Relaxed structures: Cu(111) on CaF2(111) (fluorite structure)

The metal film is strained to fit the substrate, and the learned potential PET-MAD placed it. DFT then relaxed the substrate's upper half and the film's two nearest planes, with the rest of the film rigid.

The substrate's slab alone (9 Ca and 18 F atoms), relaxed in r2SCAN+rVV10:
27
Lattice="5.7447 3.3167 0 -5.7447 3.3167 0 0 0 27.4883" pbc="T T F"
F -3.825 2.212 5.5
F 0.004 2.212 5.5
F -1.91 5.528 5.5
Ca -3.829 4.42 6.313
Ca 0.001 4.42 6.313
Ca 3.831 4.42 6.313
F -5.742 3.316 7.116
F -1.912 3.316 7.116
F 1.917 3.316 7.116
F -1.914 1.105 8.659
F 1.916 1.105 8.659
F 0.001 4.422 8.659
Ca 0 0 9.454
Ca -1.915 3.317 9.454
Ca 1.915 3.317 9.454
F -3.83 2.211 10.252
F 0 2.211 10.252
F 3.83 2.211 10.252
F -1.917 3.314 11.797
F 1.913 3.314 11.797
F -0.002 6.631 11.797
Ca -0.004 2.21 12.597
Ca 3.825 2.21 12.597
Ca 1.91 5.526 12.597
F 1.911 1.103 13.413
F -0.004 4.42 13.413
F 3.826 4.42 13.413

The strained film alone (28 Cu atoms), relaxed in r2SCAN+rVV10:
28
Lattice="5.7447 3.3167 0 -5.7447 3.3167 0 0 0 27.4883" pbc="T T F"
Cu 0.388 1.448 15.595
Cu -2.074 1.922 15.595
Cu 4.492 2.87 15.595
Cu 2.03 3.344 15.595
Cu -0.432 3.817 15.595
Cu -2.894 4.291 15.595
Cu 1.209 5.713 15.595
Cu -0.98 0.975 17.646
Cu 3.124 2.396 17.646
Cu 0.662 2.87 17.646
Cu -1.8 3.344 17.646
Cu -4.262 3.817 17.646
Cu 2.303 4.765 17.646
Cu -0.159 5.239 17.646
Cu 1.756 1.922 19.703
Cu -0.707 2.396 19.703
Cu -3.169 2.87 19.703
Cu -5.63 3.344 19.703
Cu 3.397 3.817 19.703
Cu 0.935 4.291 19.703
Cu -1.527 4.765 19.703
Cu 0.388 1.448 21.759
Cu -2.074 1.922 21.759
Cu 4.491 2.87 21.759
Cu 2.029 3.344 21.759
Cu -0.433 3.817 21.759
Cu -2.895 4.291 21.759
Cu 1.209 5.713 21.759
